Relaxed structures from a DFT study of the reaction 2 As (top layer) → As2(g) + a dimer vacancy (desorption of a group V dimer) at the two atoms of one dimer (bare As and bare As) on clean InAs(001)-β2(2×4)

They can include metastable forms and reference structures, such as a clean host or a free molecule. Learned potentials proposed many of the starting structures, and made any amorphous part.

A slab (As56H24In44), relaxed in r2SCAN+rVV10 with the first 56 atoms held:
124
Lattice="17.2042 0 0 0 17.2042 0 0 0 25" pbc="T T F"
H 0.987 0 6
H 3.314 0 6
H 7.615 0 6
H 9.589 0 6
H 11.916 0 6
H 16.217 0 6
H 3.314 4.301 6
H 5.288 4.301 6
H 7.615 4.301 6
H 11.916 4.301 6
H 13.89 4.301 6
H 16.217 4.301 6
H 0.987 8.602 6
H 3.314 8.602 6
H 7.615 8.602 6
H 9.589 8.602 6
H 11.916 8.602 6
H 16.217 8.602 6
H 3.314 12.903 6
H 5.288 12.903 6
H 7.615 12.903 6
H 11.916 12.903 6
H 13.89 12.903 6
H 16.217 12.903 6
As 2.15 0 6.994
As 6.452 0 6.994
As 10.753 0 6.994
As 15.054 0 6.994
As 2.15 4.301 6.994
As 6.452 4.301 6.994
As 10.753 4.301 6.994
As 15.054 4.301 6.994
As 2.15 8.602 6.994
As 6.452 8.602 6.994
As 10.753 8.602 6.994
As 15.054 8.602 6.994
As 2.15 12.903 6.994
As 6.452 12.903 6.994
As 10.753 12.903 6.994
As 15.054 12.903 6.994
In 2.15 2.15 8.514
In 6.452 2.15 8.514
In 10.753 2.15 8.514
In 15.054 2.15 8.514
In 2.15 6.452 8.514
In 6.452 6.452 8.514
In 10.753 6.452 8.514
In 15.054 6.452 8.514
In 2.15 10.753 8.514
In 6.452 10.753 8.514
In 10.753 10.753 8.514
In 15.054 10.753 8.514
In 2.15 15.054 8.514
In 6.452 15.054 8.514
In 10.753 15.054 8.514
In 15.054 15.054 8.514
As 12.895 2.108 9.97
As 4.325 2.179 10.026
As 0.049 2.254 9.964
As 8.621 2.254 10.02
As 8.621 6.347 10.023
As 4.326 6.422 10.029
As 12.895 10.71 9.97
As 4.325 10.781 10.026
As 0.049 10.856 9.964
As 8.621 10.856 10.02
As 8.621 14.949 10.023
As 4.326 15.024 10.028
As 12.97 6.444 10.138
As 17.192 6.414 10.128
As 12.97 15.046 10.138
As 17.192 15.016 10.128
In 8.698 0 11.36
In 8.697 8.602 11.36
In 4.382 0 11.461
In 16.979 0.124 11.471
In 4.382 8.602 11.461
In 16.979 8.726 11.471
In 13.326 0.074 11.56
In 13.162 4.179 11.6
In 4.433 4.299 11.634
In 13.325 8.676 11.561
In 13.163 12.781 11.6
In 4.434 12.901 11.634
In 17.137 4.229 11.699
In 8.673 4.298 11.705
In 17.136 12.831 11.698
In 8.674 12.9 11.705
As 2.094 0.008 12.839
As 6.566 0 12.848
As 10.944 -0.001 12.804
As 2.094 8.611 12.839
As 6.566 8.601 12.849
As 10.944 8.601 12.804
As 2.252 4.298 13.206
As 10.88 4.289 13.219
As 2.252 12.9 13.205
As 10.881 12.891 13.219
As 15.176 0.913 13.259
As 15.12 3.415 13.252
As 6.534 4.297 13.326
As 15.176 9.514 13.26
As 15.12 12.016 13.251
As 6.534 12.899 13.325
In 2.896 1.987 14.334
In 10.194 1.98 14.327
In 2.895 6.617 14.317
In 10.193 6.608 14.312
In 2.895 10.59 14.334
In 10.194 10.582 14.327
In 2.894 15.219 14.317
In 10.193 15.211 14.311
In 6.553 1.903 14.657
In 6.55 6.691 14.651
In 6.553 10.505 14.656
In 6.551 15.294 14.65
As 4.463 1.237 16.248
As 4.457 7.358 16.239
As 8.644 7.35 16.248
As 4.462 9.841 16.248
As 4.458 15.958 16.238
As 8.645 15.953 16.248
As 8.643 1.231 16.256
As 8.643 9.833 16.256

A slab (As54H24In44), relaxed in r2SCAN+rVV10 with the first 56 atoms held:
122
Lattice="17.2042 0 0 0 17.2042 0 0 0 25" pbc="T T F"
H 0.987 0 6
H 3.314 0 6
H 7.615 0 6
H 9.589 0 6
H 11.916 0 6
H 16.217 0 6
H 3.314 4.301 6
H 5.288 4.301 6
H 7.615 4.301 6
H 11.916 4.301 6
H 13.89 4.301 6
H 16.217 4.301 6
H 0.987 8.602 6
H 3.314 8.602 6
H 7.615 8.602 6
H 9.589 8.602 6
H 11.916 8.602 6
H 16.217 8.602 6
H 3.314 12.903 6
H 5.288 12.903 6
H 7.615 12.903 6
H 11.916 12.903 6
H 13.89 12.903 6
H 16.217 12.903 6
As 2.15 0 6.994
As 6.452 0 6.994
As 10.753 0 6.994
As 15.054 0 6.994
As 2.15 4.301 6.994
As 6.452 4.301 6.994
As 10.753 4.301 6.994
As 15.054 4.301 6.994
As 2.15 8.602 6.994
As 6.452 8.602 6.994
As 10.753 8.602 6.994
As 15.054 8.602 6.994
As 2.15 12.903 6.994
As 6.452 12.903 6.994
As 10.753 12.903 6.994
As 15.054 12.903 6.994
In 2.15 2.15 8.514
In 6.452 2.15 8.514
In 10.753 2.15 8.514
In 15.054 2.15 8.514
In 2.15 6.452 8.514
In 6.452 6.452 8.514
In 10.753 6.452 8.514
In 15.054 6.452 8.514
In 2.15 10.753 8.514
In 6.452 10.753 8.514
In 10.753 10.753 8.514
In 15.054 10.753 8.514
In 2.15 15.054 8.514
In 6.452 15.054 8.514
In 10.753 15.054 8.514
In 15.054 15.054 8.514
As 12.896 2.118 9.967
As 4.315 2.156 10.005
As 8.623 2.233 9.996
As 0.051 2.262 9.969
As 8.631 6.347 10.024
As 4.323 6.434 10.031
As 12.884 10.675 9.996
As 0.053 10.837 9.979
As 4.323 10.772 10.028
As 8.629 10.857 10.021
As 4.315 15.046 10.009
As 8.623 14.968 10
As 17.198 6.425 10.143
As 12.969 15.037 10.132
As 17.196 15.006 10.136
As 12.956 6.472 10.167
In 8.71 -0.001 11.356
In 8.809 8.603 11.359
In 4.365 0.001 11.466
In 13.331 0.072 11.539
In 16.973 0.123 11.465
In 4.392 8.604 11.485
In 16.961 8.723 11.515
In 13.13 4.188 11.607
In 4.388 4.276 11.583
In 13.132 12.768 11.605
In 4.389 12.925 11.588
In 17.119 4.24 11.709
In 8.718 4.257 11.664
In 13.187 8.682 11.698
In 17.122 12.813 11.712
In 8.714 12.94 11.666
As 2.085 0.009 12.846
As 6.637 8.603 12.801
As 6.563 17.202 12.824
As 10.956 17.202 12.784
As 2.129 8.615 12.93
As 10.836 8.602 13.129
As 6.512 4.208 13.201
As 2.262 4.324 13.229
As 10.877 4.314 13.248
As 2.266 12.879 13.237
As 10.875 12.864 13.247
As 6.511 12.987 13.209
As 15.17 0.91 13.252
As 15.104 3.413 13.252
As 15.154 9.519 13.296
As 15.101 12.02 13.266
In 2.905 1.997 14.324
In 10.191 1.988 14.271
In 9.627 6.491 14.264
In 3.084 6.613 14.314
In 3.088 10.595 14.34
In 9.625 10.702 14.275
In 2.908 15.217 14.313
In 10.186 15.2 14.253
In 6.725 6.573 14.483
In 6.729 10.621 14.496
In 6.553 1.889 14.632
In 6.547 15.311 14.634
As 4.47 1.25 16.239
As 8.653 1.231 16.21
As 4.788 7.348 16.184
As 4.796 9.832 16.196
As 4.463 15.972 16.236
As 8.655 15.952 16.204
